Relaxed surfaces of La2Rh3Ga (R-3m)

Miller indices refer to the conventional cell with roughly a = 5.8 Å, c = 12.0 Å. A slab's termination, or an adsorbate's site, needn't be the most stable one. Unless it was free, the lattice is the bulk crystal's, which may come from another functional.

A (0001) slab with CO added as an adsorbate (1 C, 2 Ga, 4 La, 1 O and 6 Rh atoms), relaxed in r2SCAN with the first 7 atoms held:
14
Lattice="5.7673 0 0 -2.8836 4.9946 0 0 0 23.2" pbc="T T F"
Ga 2.838 4.968 6.806
La 2.817 1.627 6.985
Rh -0.019 1.742 8.53
Rh -1.385 4.107 8.53
Rh 1.334 4.1 8.542
La 2.884 1.665 10.159
Ga 0 3.33 10.541
La 0.023 0.013 10.867
Rh 3.051 0.044 12.546
Rh 1.567 2.611 12.545
Rh -1.261 2.599 12.738
C 2.999 1.727 13.747
La 0.611 0.34 14.13
O 2.628 1.514 14.966

A (0001) slab with CO added as an adsorbate (1 C, 2 Ga, 4 La, 1 O and 6 Rh atoms), relaxed in r2SCAN with the first 7 atoms held:
14
Lattice="5.7673 0 0 -2.8836 4.9946 0 0 0 23.2" pbc="T T F"
Ga 2.838 4.968 6.806
La 2.817 1.627 6.985
Rh -0.019 1.742 8.53
Rh -1.385 4.107 8.53
Rh 1.334 4.1 8.542
La 2.884 1.665 10.159
Ga 0 3.33 10.541
La 0.001 0.039 10.865
Rh -1.478 2.791 12.596
Rh 1.479 2.792 12.596
Rh 2.882 0.374 12.803
C -0.001 3.62 13.768
La 0.013 0.787 14.107
O -0.003 3.194 14.968

A (0001) slab (2 Ga, 4 La and 6 Rh atoms), relaxed in r2SCAN with the first 7 atoms held:
12
Lattice="5.7673 0 0 -2.8836 4.9946 0 0 0 23.2" pbc="T T F"
Ga 2.838 4.968 6.806
La 2.817 1.627 6.985
Rh -0.019 1.742 8.53
Rh -1.385 4.107 8.53
Rh 1.334 4.1 8.542
La 2.884 1.665 10.159
Ga 0 3.33 10.541
La 2.878 4.991 10.838
Rh 3.074 0.036 12.544
Rh -1.326 2.553 12.514
Rh 1.581 2.637 12.543
La 0.994 0.57 13.92
